Relaxed point defects in W2Se4AsGe (P-6)

Each is one defect in a periodic cell, named by the atoms that it adds and removes. Nearby atoms may have rearranged, and its site needn't be the most stable one. Unless it was free, the lattice is the bulk crystal's, which may come from another functional.

Ge in place of one W atom (As18Ge19Se72W35, charge -2), relaxed in r2SCAN+rVV10:
144
Lattice="9.8692 5.698 0 0 11.3959 0 0 0 28.2641" pbc="T T T"
W 3.424 3.848 0
W 8.196 6.54 0
W 1.736 6.742 0
W 4.969 6.665 0
W 0.011 9.472 0
W 3.306 9.5 0
W 6.472 9.534 0.001
Ge 9.863 9.503 0
W 1.677 12.22 0
W 4.922 12.364 0.001
W 8.143 12.435 0.001
W 6.591 15.199 0
Se 0.008 1.806 1.617
Se 3.266 1.923 1.641
Se 1.739 4.805 1.616
Se 0.006 7.57 1.649
Se 8.158 10.496 1.613
Se 4.995 4.789 1.696
Se 3.351 7.625 1.694
Se 6.615 7.621 1.65
Se 1.651 10.386 1.695
Se 4.889 10.484 1.694
Se 6.531 13.333 1.694
Se 8.238 16.093 1.693
Se 1.641 0.953 4.855
Se 3.286 3.802 4.855
Se 6.575 3.802 4.861
Se 1.64 6.651 4.855
Se 4.931 6.651 4.859
Se 8.22 6.652 4.855
Se 3.285 9.5 4.861
Se 6.576 9.501 4.854
Se 9.865 9.5 4.853
Se 8.219 12.348 4.854
Se 4.928 12.35 4.859
Se 9.865 15.197 4.859
W 3.282 1.905 6.532
W 1.642 4.753 6.526
W 4.925 4.752 6.529
W 8.221 4.754 6.529
W 3.284 7.598 6.529
W 6.575 7.603 6.531
W 9.865 7.598 6.526
W 1.637 10.453 6.529
W 4.932 10.45 6.529
W 8.216 10.451 6.526
W 6.575 13.296 6.529
W 9.863 13.297 6.531
Se 1.64 0.954 8.202
Se 3.284 3.802 8.202
Se 6.575 3.802 8.187
Se 1.639 6.651 8.2
Se 4.932 6.652 8.201
Se 8.22 6.652 8.2
Se 3.286 9.5 8.186
Se 6.576 9.5 8.201
Se 9.865 9.5 8.184
Se 4.929 12.35 8.2
Se 8.221 12.348 8.201
Se 9.865 15.196 8.201
As 0 0.003 11.765
As 3.286 1.899 11.761
As 6.578 3.799 11.804
As 3.288 5.698 11.763
As 6.578 7.599 11.762
As 3.29 9.498 11.807
As 9.868 9.497 11.805
As 6.579 11.397 11.765
As 9.866 13.294 11.759
Ge 2.206 3.802 12.899
Ge 5.477 5.712 12.898
Ge 2.186 7.591 12.898
Ge 8.766 7.593 12.899
Ge 5.497 9.5 12.899
Ge 2.188 11.41 12.899
Ge 8.767 11.41 12.899
Ge 5.476 13.291 12.898
Ge 8.786 15.197 12.898
Ge 2.207 3.802 15.365
Ge 5.478 5.712 15.366
Ge 2.186 7.592 15.366
Ge 8.765 7.592 15.365
Ge 5.496 9.499 15.365
Ge 2.188 11.41 15.364
Ge 8.768 11.412 15.365
Ge 5.476 13.29 15.365
Ge 8.786 15.197 15.366
As 0 0.002 16.498
As 3.287 1.898 16.503
As 6.578 3.798 16.459
As 3.289 5.699 16.5
As 6.578 7.599 16.503
As 3.29 9.498 16.457
As 9.868 9.497 16.456
As 6.578 11.396 16.498
As 9.866 13.295 16.506
Se 1.64 0.953 20.063
Se 3.284 3.801 20.063
Se 6.576 3.801 20.078
Se 1.64 6.65 20.065
Se 4.932 6.651 20.064
Se 8.22 6.652 20.065
Se 3.286 9.499 20.078
Se 6.576 9.499 20.064
Se 9.865 9.499 20.081
Se 4.929 12.349 20.065
Se 8.221 12.347 20.064
Se 9.865 15.196 20.064
W 3.282 1.904 21.733
W 1.643 4.753 21.739
W 4.926 4.752 21.736
W 8.222 4.753 21.736
W 3.284 7.597 21.736
W 6.575 7.602 21.734
W 9.865 7.597 21.739
W 4.932 10.45 21.736
W 1.637 10.452 21.735
W 8.216 10.45 21.739
W 6.576 13.295 21.736
W 9.863 13.297 21.734
Se 1.641 0.952 23.41
Se 3.286 3.801 23.41
Se 6.575 3.801 23.403
Se 1.64 6.65 23.41
Se 4.932 6.651 23.406
Se 8.221 6.651 23.41
Se 3.285 9.499 23.403
Se 6.576 9.5 23.411
Se 9.865 9.499 23.411
Se 4.929 12.349 23.406
Se 8.22 12.347 23.41
Se 9.865 15.196 23.406
Se 0.008 1.805 26.648
Se 3.266 1.923 26.624
Se 1.739 4.805 26.648
Se 4.995 4.789 26.569
Se 0.006 7.57 26.616
Se 3.351 7.625 26.571
Se 6.615 7.621 26.615
Se 1.651 10.386 26.57
Se 4.89 10.484 26.571
Se 6.531 13.333 26.571
Se 8.238 16.093 26.572
Se 8.159 10.496 26.652

Ge in place of one W atom (As18Ge19Se72W35, charge -1, atomic moments summing to 0.9 μB), relaxed in r2SCAN+rVV10:
144
Lattice="9.8692 5.698 0 0 11.3959 0 0 0 28.2641" pbc="T T T"
W 3.432 3.874 0
W 8.186 6.54 0
W 4.97 6.663 0
W 1.731 6.75 0
W 0.013 9.473 0
W 3.31 9.504 0
W 6.478 9.531 0
Ge 9.867 9.499 0
W 1.659 12.197 0
W 4.923 12.362 0
W 8.149 12.431 0
W 6.59 15.191 0
Se 0.002 1.791 1.622
Se 3.251 1.931 1.63
Se 1.746 4.816 1.621
Se 8.172 10.487 1.611
Se 5.003 4.79 1.7
Se 0.004 7.573 1.652
Se 3.352 7.628 1.692
Se 6.61 7.621 1.653
Se 1.653 10.378 1.7
Se 4.894 10.486 1.694
Se 6.532 13.326 1.693
Se 8.236 16.09 1.691
Se 1.641 0.954 4.859
Se 3.285 3.802 4.859
Se 6.575 3.803 4.865
Se 1.64 6.652 4.859
Se 4.931 6.652 4.863
Se 8.22 6.652 4.859
Se 3.285 9.5 4.865
Se 6.575 9.501 4.858
Se 9.865 9.5 4.856
Se 8.219 12.349 4.859
Se 4.928 12.351 4.863
Se 9.865 15.197 4.863
W 3.282 1.905 6.535
W 1.642 4.754 6.528
W 4.926 4.754 6.532
W 8.221 4.755 6.531
W 3.283 7.599 6.531
W 6.575 7.603 6.533
W 9.864 7.599 6.528
W 1.637 10.453 6.532
W 4.932 10.451 6.531
W 8.217 10.452 6.528
W 6.575 13.297 6.531
W 9.863 13.298 6.533
Se 1.639 0.955 8.203
Se 3.284 3.803 8.203
Se 6.575 3.803 8.188
Se 1.639 6.651 8.202
Se 4.931 6.653 8.203
Se 8.22 6.653 8.202
Se 3.285 9.501 8.188
Se 6.576 9.5 8.202
Se 9.865 9.501 8.185
Se 8.22 12.349 8.202
Se 4.929 12.35 8.202
Se 9.865 15.197 8.203
As 3.287 1.901 11.766
As -0.001 3.799 11.806
As 6.578 3.799 11.81
As 3.288 5.698 11.769
As 9.868 5.699 11.77
As 6.578 7.598 11.767
As 3.289 9.498 11.811
As 6.579 11.396 11.769
As 9.867 13.295 11.767
Ge 2.204 3.802 12.901
Ge 5.476 5.712 12.902
Ge 2.187 7.591 12.902
Ge 8.767 7.594 12.902
Ge 5.496 9.5 12.903
Ge 2.188 11.411 12.902
Ge 8.768 11.408 12.902
Ge 5.477 13.29 12.902
Ge 8.785 15.197 12.902
Ge 2.208 3.802 15.362
Ge 5.478 5.713 15.362
Ge 2.187 7.592 15.362
Ge 8.765 7.589 15.362
Ge 5.496 9.498 15.363
Ge 2.187 11.41 15.363
Ge 8.767 11.413 15.362
Ge 5.476 13.29 15.362
Ge 8.785 15.197 15.362
As 9.868 9.497 16.448
As -0.001 -0.001 16.495
As 3.288 1.899 16.499
As 6.579 3.8 16.454
As 3.29 5.7 16.494
As 6.577 7.597 16.5
As 3.289 9.497 16.454
As 6.578 11.396 16.494
As 9.868 13.297 16.5
Se 1.64 0.954 20.062
Se 3.284 3.802 20.062
Se 6.575 3.802 20.076
Se 1.64 6.65 20.063
Se 4.931 6.652 20.062
Se 8.22 6.652 20.063
Se 3.286 9.5 20.076
Se 6.577 9.499 20.063
Se 9.865 9.5 20.08
Se 4.929 12.349 20.062
Se 8.221 12.348 20.062
Se 9.865 15.196 20.062
W 3.282 1.904 21.73
W 1.642 4.753 21.737
W 4.926 4.753 21.733
W 8.222 4.754 21.734
W 3.284 7.598 21.733
W 6.575 7.602 21.732
W 9.864 7.598 21.737
W 1.637 10.452 21.733
W 4.932 10.45 21.734
W 8.217 10.451 21.737
W 6.575 13.296 21.733
W 9.863 13.297 21.732
Se 1.641 0.953 23.406
Se 3.286 3.801 23.406
Se 6.575 3.802 23.4
Se 1.64 6.651 23.406
Se 4.931 6.651 23.402
Se 8.22 6.651 23.406
Se 3.286 9.5 23.4
Se 6.576 9.5 23.406
Se 9.865 9.5 23.409
Se 4.928 12.35 23.402
Se 8.22 12.348 23.406
Se 9.865 15.196 23.402
Se 0.002 1.791 26.642
Se 3.251 1.931 26.635
Se 1.746 4.816 26.644
Se 5.003 4.79 26.565
Se 0.004 7.573 26.613
Se 3.352 7.627 26.573
Se 6.61 7.621 26.611
Se 1.653 10.378 26.565
Se 4.894 10.486 26.571
Se 6.532 13.326 26.572
Se 8.236 16.09 26.574
Se 8.172 10.487 26.654

Ge in place of one Se atom (As18Ge19Se71W36, charge -2), relaxed in r2SCAN+rVV10:
144
Lattice="9.8692 5.698 0 0 11.3959 0 0 0 28.2641" pbc="T T T"
W 0.014 3.792 0.053
W 3.303 3.792 0.053
W 1.659 6.64 0.053
W 4.948 6.64 0.053
W 8.238 6.641 0.053
W 0.014 9.49 0.054
W 3.303 9.489 0.053
W 6.593 9.49 0.054
W 1.659 12.339 0.053
W 4.949 12.339 0.054
W 8.238 12.338 0.053
W 6.593 15.187 0.053
Se 0.013 1.893 1.726
Se 1.658 4.741 1.726
Se 4.947 4.741 1.726
Se 0.013 7.59 1.726
Se 3.303 7.59 1.726
Se 6.592 7.59 1.725
Se 1.658 10.439 1.726
Se 4.947 10.44 1.726
Se 8.238 10.439 1.726
Se 3.302 13.289 1.726
Se 6.592 13.288 1.726
Se 8.237 16.137 1.726
Se 0.013 3.776 4.983
Se 3.297 3.777 4.994
Se 1.657 6.627 4.986
Se 4.932 6.633 4.979
Se 8.224 6.628 4.974
Se 0.006 9.474 4.972
Se 3.296 9.479 4.975
Se 6.589 9.477 4.972
Se 1.643 12.331 4.972
Se 4.948 12.329 4.974
Se 8.239 12.324 4.974
Se 6.586 15.169 4.975
W 0.008 7.58 6.643
W 3.295 7.583 6.646
W 6.581 7.582 6.642
W 9.867 7.57 6.641
W 1.643 10.431 6.635
W 4.947 10.43 6.635
W 8.229 10.427 6.639
W 3.295 13.283 6.648
W 6.594 13.269 6.639
W 8.233 16.124 6.637
W 1.671 4.72 6.661
W 4.929 4.722 6.652
Se 0.023 3.772 8.292
Se 1.66 6.617 8.318
Se 4.936 6.618 8.315
Se 8.222 6.624 8.308
Se 0.006 9.478 8.312
Se 3.297 9.489 8.285
Se 6.587 9.479 8.312
Se 1.656 12.337 8.311
Se 4.936 12.34 8.309
Se 8.238 12.323 8.31
Se 6.573 15.171 8.291
Ge 3.314 3.755 8.456
As 3.286 1.974 11.474
As 3.267 5.753 11.589
As 0 0.01 11.69
As 6.623 3.836 11.715
As 6.574 7.626 11.663
As 3.268 9.526 11.736
As 9.818 9.535 11.715
As 6.576 11.415 11.667
As 9.86 13.325 11.703
Ge 2.209 3.829 12.683
Ge 5.452 5.735 12.746
Ge 5.444 13.341 12.713
Ge 2.191 7.617 12.821
Ge 8.759 7.603 12.801
Ge 5.481 9.521 12.796
Ge 8.749 11.445 12.824
Ge 2.206 11.482 12.782
Ge 8.801 15.227 12.848
Ge 2.209 3.801 15.163
Ge 5.458 5.735 15.209
Ge 5.444 13.302 15.191
Ge 2.164 7.602 15.279
Ge 8.756 7.591 15.26
Ge 5.479 9.513 15.255
Ge 2.161 11.405 15.253
Ge 8.748 11.426 15.277
Ge 8.772 15.202 15.3
As 0.02 3.804 16.308
As 6.527 3.814 16.315
As 3.269 1.92 16.356
As 3.279 5.679 16.352
As 9.848 5.711 16.428
As 6.559 7.607 16.382
As 3.285 9.503 16.37
As 6.543 11.427 16.374
As 9.849 13.297 16.437
Se 1.64 0.951 20.005
Se 3.284 3.799 20.004
Se 6.574 3.8 20.016
Se 1.639 6.649 20.006
Se 4.928 6.649 20.004
Se 8.217 6.65 20.005
Se 3.283 9.498 20.021
Se 6.573 9.498 20.005
Se 9.862 9.498 20.016
Se 4.927 12.348 20.006
Se 8.219 12.347 20.005
Se 9.864 15.195 20.005
W 3.282 1.902 21.678
W 1.639 4.75 21.679
W 4.926 4.751 21.679
W 8.219 4.751 21.679
W 3.283 7.597 21.681
W 6.571 7.599 21.677
W 9.862 7.597 21.679
W 1.636 10.45 21.681
W 4.929 10.449 21.681
W 8.216 10.449 21.68
W 6.573 13.295 21.679
W 9.862 13.297 21.677
Se 3.284 3.8 23.35
Se 6.574 3.8 23.349
Se 1.638 6.649 23.35
Se 4.929 6.648 23.35
Se 8.218 6.649 23.349
Se 9.863 9.498 23.35
Se 4.928 12.348 23.35
Se 8.219 12.347 23.35
Se 9.863 15.195 23.35
Se 1.639 0.952 23.35
Se 3.283 9.498 23.351
Se 6.574 9.497 23.35
Se 0.013 1.893 26.649
Se 1.658 4.742 26.648
Se 4.947 4.741 26.649
Se 0.013 7.591 26.649
Se 3.302 7.59 26.649
Se 6.592 7.591 26.649
Se 1.657 10.44 26.649
Se 4.947 10.44 26.649
Se 8.237 10.44 26.649
Se 3.302 13.289 26.649
Se 6.592 13.289 26.649
Se 8.237 16.138 26.649

Ge in place of one Se atom (As18Ge19Se71W36, charge -1, atomic moments summing to 0.7 μB), relaxed in r2SCAN+rVV10:
144
Lattice="9.8692 5.698 0 0 11.3959 0 0 0 28.2641" pbc="T T T"
W 0.015 3.789 0.051
W 3.304 3.789 0.051
W 1.66 6.638 0.051
W 4.949 6.638 0.051
W 8.239 6.639 0.05
W 0.014 9.488 0.051
W 3.304 9.487 0.05
W 6.594 9.487 0.051
W 1.66 12.337 0.051
W 4.949 12.337 0.051
W 8.239 12.336 0.051
W 6.594 15.185 0.051
Se 0.013 1.89 1.721
Se 1.659 4.739 1.722
Se 4.948 4.739 1.722
Se 0.014 7.588 1.721
Se 3.303 7.589 1.721
Se 6.593 7.588 1.721
Se 1.659 10.437 1.721
Se 4.948 10.437 1.721
Se 8.238 10.437 1.722
Se 3.303 13.287 1.722
Se 6.593 13.286 1.722
Se 8.238 16.135 1.721
Se -0.001 3.765 4.969
Se 3.299 3.776 5.017
Se 1.655 6.64 4.969
Se 4.935 6.64 4.969
Se 8.224 6.624 4.977
Se 0.007 9.473 4.969
Se 3.297 9.48 4.975
Se 6.587 9.474 4.97
Se 1.637 12.325 4.968
Se 4.952 12.321 4.969
Se 8.237 12.322 4.975
Se 6.595 15.164 4.97
W 1.628 4.744 6.644
W 4.965 4.746 6.649
W 0.011 7.581 6.64
W 3.295 7.581 6.644
W 6.578 7.582 6.643
W 9.866 7.567 6.644
W 1.64 10.43 6.636
W 4.951 10.428 6.637
W 8.227 10.419 6.635
W 3.294 13.242 6.65
W 6.591 13.266 6.64
W 8.236 16.117 6.638
Se 0.008 3.77 8.293
Ge 3.296 3.777 8.29
Se 1.655 6.628 8.317
Se 4.939 6.632 8.321
Se 8.22 6.62 8.309
Se 0.009 9.473 8.314
Se 3.297 9.486 8.283
Se 6.589 9.476 8.313
Se 1.648 12.324 8.318
Se 4.944 12.326 8.316
Se 8.24 12.319 8.306
Se 6.59 15.165 8.294
As 3.274 1.939 11.623
As 3.276 5.723 11.642
As 6.582 3.831 11.717
As 9.85 5.722 11.66
As 6.571 7.626 11.66
As 3.283 9.522 11.717
As 9.841 9.525 11.721
As 6.57 11.415 11.666
As 9.852 13.323 11.666
Ge 2.193 3.829 12.772
Ge 5.464 5.741 12.782
Ge 2.175 7.618 12.791
Ge 8.754 7.61 12.802
Ge 5.487 9.521 12.8
Ge 2.173 11.441 12.776
Ge 8.752 11.442 12.805
Ge 5.463 13.32 12.771
Ge 8.785 15.224 12.805
Ge 2.198 3.824 15.233
Ge 5.458 5.736 15.242
Ge 2.176 11.439 15.237
Ge 5.458 13.31 15.234
Ge 2.174 7.604 15.251
Ge 8.752 7.612 15.258
Ge 5.488 9.521 15.256
Ge 8.75 11.434 15.259
Ge 8.777 15.213 15.26
As 6.558 3.821 16.329
As 3.273 9.521 16.329
As 9.864 9.521 16.335
As 3.275 1.926 16.378
As 3.276 5.713 16.384
As 9.861 5.719 16.382
As 6.561 7.615 16.389
As 6.559 11.426 16.387
As 9.858 13.312 16.397
Se 1.64 0.951 20.008
Se 3.284 3.8 20.008
Se 6.574 3.8 20.02
Se 1.639 6.649 20.008
Se 4.929 6.649 20.008
Se 8.218 6.649 20.008
Se 3.284 9.498 20.021
Se 6.574 9.498 20.008
Se 9.863 9.498 20.021
Se 4.928 12.348 20.008
Se 8.219 12.347 20.008
Se 9.863 15.196 20.008
W 3.282 1.902 21.679
W 1.639 4.751 21.681
W 4.926 4.751 21.681
W 8.219 4.751 21.681
W 3.283 7.597 21.682
W 6.572 7.599 21.679
W 9.862 7.597 21.681
W 1.636 10.449 21.681
W 4.929 10.449 21.681
W 8.216 10.449 21.681
W 6.573 13.295 21.681
W 9.862 13.297 21.679
Se 1.64 0.951 23.351
Se 3.284 3.8 23.351
Se 6.574 3.8 23.351
Se 1.638 6.649 23.351
Se 4.929 6.649 23.351
Se 8.218 6.649 23.351
Se 3.284 9.498 23.352
Se 6.574 9.497 23.351
Se 9.863 9.498 23.352
Se 4.928 12.347 23.351
Se 8.219 12.347 23.351
Se 9.863 15.195 23.351
Se 0.014 1.891 26.646
Se 1.658 4.74 26.647
Se 4.948 4.74 26.647
Se 0.013 7.589 26.647
Se 3.303 7.589 26.646
Se 6.593 7.589 26.646
Se 1.658 10.438 26.646
Se 4.948 10.438 26.647
Se 8.238 10.438 26.647
Se 3.303 13.287 26.647
Se 6.593 13.287 26.647
Se 8.237 16.135 26.646

W in place of one Ge atom (As18Ge17Se72W37, charge -1, atomic moments summing to 0.9 μB), relaxed in r2SCAN+rVV10:
144
Lattice="9.8692 5.698 0 0 11.3959 0 0 0 28.2641" pbc="T T T"
W 0.007 3.797 0
W 3.297 3.797 0
W 1.652 6.646 0
W 4.942 6.646 0
W 8.231 6.646 0
W 0.007 9.495 0
W 3.297 9.495 0
W 6.587 9.495 0
W 1.652 12.344 0
W 4.942 12.344 0
W 8.231 12.344 0
W 6.586 15.193 0
Se 0.006 1.898 1.669
Se 1.651 4.747 1.669
Se 4.94 4.747 1.669
Se 0.006 7.596 1.669
Se 3.296 7.596 1.669
Se 6.585 7.596 1.669
Se 1.651 10.445 1.669
Se 4.94 10.445 1.669
Se 8.23 10.445 1.669
Se 3.296 13.294 1.669
Se 6.585 13.294 1.669
Se 8.23 16.143 1.669
Se 1.642 0.955 4.925
Se 3.286 3.803 4.924
Se 6.576 3.803 4.927
Se 1.64 6.654 4.927
Se 4.93 6.653 4.926
Se 8.219 6.652 4.925
Se 3.286 9.501 4.924
Se 6.576 9.5 4.925
Se 9.865 9.502 4.925
Se 4.931 12.351 4.926
Se 8.221 12.351 4.927
Se 9.864 15.198 4.927
W 3.285 1.906 6.595
W 1.642 4.754 6.592
W 4.927 4.755 6.593
W 8.222 4.755 6.595
W 3.285 7.601 6.594
W 6.574 7.602 6.595
W 9.863 7.601 6.591
W 1.638 10.453 6.592
W 4.932 10.452 6.591
W 8.217 10.453 6.594
W 6.575 13.298 6.595
W 9.864 13.301 6.597
Se 1.641 0.957 8.264
Se 3.285 3.803 8.267
Se 6.575 3.804 8.253
Se 1.641 6.653 8.268
Se 4.931 6.653 8.268
Se 8.219 6.654 8.266
Se 3.286 9.503 8.251
Se 6.575 9.5 8.267
Se 9.866 9.5 8.251
Se 4.93 12.35 8.268
Se 8.222 12.35 8.269
Se 9.867 15.199 8.27
As 0.004 0.031 11.704
As 3.301 1.928 11.675
As 3.267 5.703 11.791
As 6.572 7.584 11.757
As 3.311 9.504 11.779
As 6.599 11.404 11.809
As 9.864 13.295 11.811
As 6.606 15.175 11.848
As 9.856 9.525 11.858
W 2.213 11.464 12.702
Ge 2.208 3.789 12.91
Ge 5.47 5.697 12.896
Ge 2.191 7.598 12.915
Ge 8.757 7.594 12.879
Ge 5.512 9.494 12.884
Ge 8.77 11.431 12.947
Ge 5.46 13.288 12.918
Ge 8.806 15.22 12.923
Ge 2.179 11.411 15.235
Ge 2.224 3.788 15.385
Ge 5.474 5.707 15.365
Ge 2.178 7.585 15.385
Ge 8.766 7.559 15.353
Ge 5.475 9.484 15.358
Ge 8.761 11.406 15.4
Ge 5.465 13.289 15.392
Ge 8.792 15.184 15.39
As 3.266 9.52 16.429
As 9.865 9.475 16.437
As 6.573 3.804 16.471
As 3.296 5.693 16.518
As 6.578 7.594 16.49
As 0.027 11.389 16.486
As 6.567 11.377 16.502
As 3.27 13.26 16.501
As 9.863 13.279 16.537
Se 1.644 0.951 19.995
Se 3.288 3.797 19.995
Se 6.578 3.799 20.014
Se 1.643 6.649 19.997
Se 4.934 6.648 19.996
Se 8.222 6.648 19.996
Se 3.289 9.496 20.011
Se 6.578 9.495 19.996
Se 9.867 9.497 20.013
Se 4.932 12.347 19.996
Se 8.222 12.346 19.996
Se 9.867 15.195 19.995
W 3.286 1.901 21.667
W 1.644 4.75 21.67
W 4.929 4.75 21.67
W 8.223 4.751 21.671
W 3.287 7.596 21.67
W 6.576 7.598 21.668
W 9.867 7.595 21.67
W 1.64 10.448 21.669
W 4.933 10.448 21.67
W 8.219 10.449 21.67
W 6.577 13.294 21.671
W 9.865 13.297 21.667
Se 1.643 0.95 23.337
Se 3.287 3.798 23.338
Se 6.577 3.8 23.339
Se 1.642 6.649 23.337
Se 4.933 6.648 23.338
Se 8.222 6.649 23.338
Se 3.287 9.497 23.338
Se 6.577 9.497 23.337
Se 9.867 9.497 23.338
Se 4.931 12.346 23.337
Se 8.223 12.346 23.338
Se 9.868 15.195 23.337
Se 0.006 1.898 26.595
Se 1.651 4.747 26.595
Se 4.94 4.747 26.595
Se 0.006 7.596 26.595
Se 3.296 7.596 26.595
Se 6.585 7.596 26.595
Se 1.651 10.445 26.595
Se 4.94 10.445 26.595
Se 8.23 10.445 26.595
Se 3.296 13.294 26.595
Se 6.585 13.294 26.595
Se 8.23 16.143 26.595

W in place of one As atom (As17Ge18Se72W37, charge +1, atomic moments summing to 1.8 μB), loosely relaxed in r2SCAN+rVV10:
144
Lattice="9.8692 5.698 0 0 11.3959 0 0 0 28.2641" pbc="T T T"
W 0.025 3.716 0.033
W 3.314 3.716 0.035
W 1.67 6.565 0.035
W 4.959 6.565 0.035
W 8.249 6.566 0.035
W 0.025 9.415 0.036
W 3.315 9.414 0.035
W 6.604 9.414 0.035
W 1.67 12.264 0.035
W 4.959 12.263 0.035
W 8.249 12.263 0.035
W 6.604 15.112 0.035
Se 0.024 1.819 1.704
Se 1.668 4.666 1.704
Se 4.958 4.666 1.704
Se 0.024 7.515 1.704
Se 3.313 7.515 1.704
Se 6.603 7.515 1.704
Se 1.668 10.365 1.704
Se 4.958 10.364 1.704
Se 8.249 10.364 1.704
Se 3.313 13.214 1.704
Se 6.603 13.213 1.704
Se 8.248 16.063 1.704
Se 3.263 3.688 5.043
Se 1.631 6.509 5.043
Se 4.933 6.53 5.025
Se 8.23 6.54 5.046
Se 3.278 9.372 5.022
Se 6.586 9.385 5.043
Se 1.62 12.238 5.047
Se 4.914 12.229 5.024
Se 8.219 12.209 5.041
Se 6.57 15.072 5.021
Se 9.861 15.071 5.027
Se 9.859 9.373 5.099
W 1.642 4.636 6.745
W 4.924 4.631 6.695
W 3.281 7.469 6.695
W 6.572 7.483 6.708
W 1.634 10.327 6.698
W 4.921 10.33 6.695
W 8.205 10.336 6.743
W 3.274 13.183 6.709
W 6.566 13.168 6.693
W 9.857 13.175 6.708
W 8.215 16.025 6.695
W 9.857 7.466 6.753
Se 3.281 9.367 8.342
Se 6.57 15.066 8.34
Se 3.303 3.68 8.385
Se 1.636 6.549 8.386
Se 4.93 6.527 8.368
Se 8.193 6.51 8.387
Se 6.547 9.379 8.382
Se 1.657 12.21 8.389
Se 4.92 12.225 8.366
Se 8.209 12.249 8.385
Se 9.86 15.08 8.366
Se 9.857 9.384 8.46
W 9.802 9.556 11.259
As 0.011 0.227 11.697
As 3.323 2.104 11.718
As 3.293 5.934 11.673
As 0.009 7.816 11.678
As 6.568 7.822 11.691
As 6.562 11.637 11.723
As 6.583 4.047 11.761
As 3.29 9.742 11.767
Ge 2.036 4.03 12.637
Ge 8.871 11.462 12.635
Ge 5.461 5.937 12.842
Ge 2.191 7.815 12.802
Ge 8.792 7.871 12.799
Ge 5.499 9.725 12.825
Ge 2.185 11.644 12.839
Ge 8.792 15.406 12.824
Ge 5.498 13.538 12.856
Ge 2.17 4.022 15.148
Ge 8.778 11.599 15.144
Ge 5.463 5.923 15.301
Ge 2.192 7.817 15.274
Ge 8.755 7.804 15.28
Ge 5.496 9.721 15.295
Ge 2.182 11.635 15.3
Ge 5.477 13.515 15.31
Ge 8.772 15.407 15.288
As 0 4.03 16.304
As 9.854 13.469 16.348
As 3.257 2.165 16.368
As 6.576 4.025 16.39
As 3.247 5.884 16.361
As 9.858 5.911 16.409
As 6.568 7.814 16.417
As 3.288 9.723 16.376
As 6.628 11.613 16.363
Se 0.008 3.753 19.944
Se 3.299 3.758 19.934
Se 1.651 6.605 19.933
Se 4.944 6.604 19.932
Se 8.229 6.604 19.934
Se 0.008 9.455 19.932
Se 6.587 9.456 19.933
Se 1.656 12.303 19.932
Se 4.941 12.302 19.933
Se 8.234 12.303 19.933
Se 3.298 9.45 19.951
Se 6.587 15.147 19.952
W 0.007 1.853 21.601
W 1.651 4.706 21.602
W 4.939 4.707 21.605
W 3.296 7.55 21.604
W 0.006 7.556 21.6
W 6.584 7.556 21.6
W 1.65 10.405 21.603
W 4.942 10.404 21.604
W 8.23 10.404 21.602
W 6.586 13.247 21.605
W 3.296 13.255 21.601
W 8.232 16.102 21.604
Se 0.007 3.753 23.271
Se 3.296 3.756 23.272
Se 1.65 6.604 23.272
Se 4.944 6.605 23.273
Se 8.231 6.606 23.271
Se 0.008 9.453 23.272
Se 3.297 9.452 23.273
Se 6.588 9.453 23.272
Se 1.653 12.303 23.271
Se 4.94 12.302 23.273
Se 8.234 12.301 23.273
Se 6.587 15.15 23.274
Se 0.024 1.817 26.629
Se 1.669 4.667 26.629
Se 4.958 4.667 26.63
Se 0.024 7.516 26.63
Se 3.313 7.516 26.63
Se 6.603 7.516 26.63
Se 1.668 10.365 26.63
Se 4.958 10.365 26.63
Se 8.248 10.365 26.629
Se 3.314 13.214 26.63
Se 6.603 13.214 26.63
Se 8.248 16.063 26.63
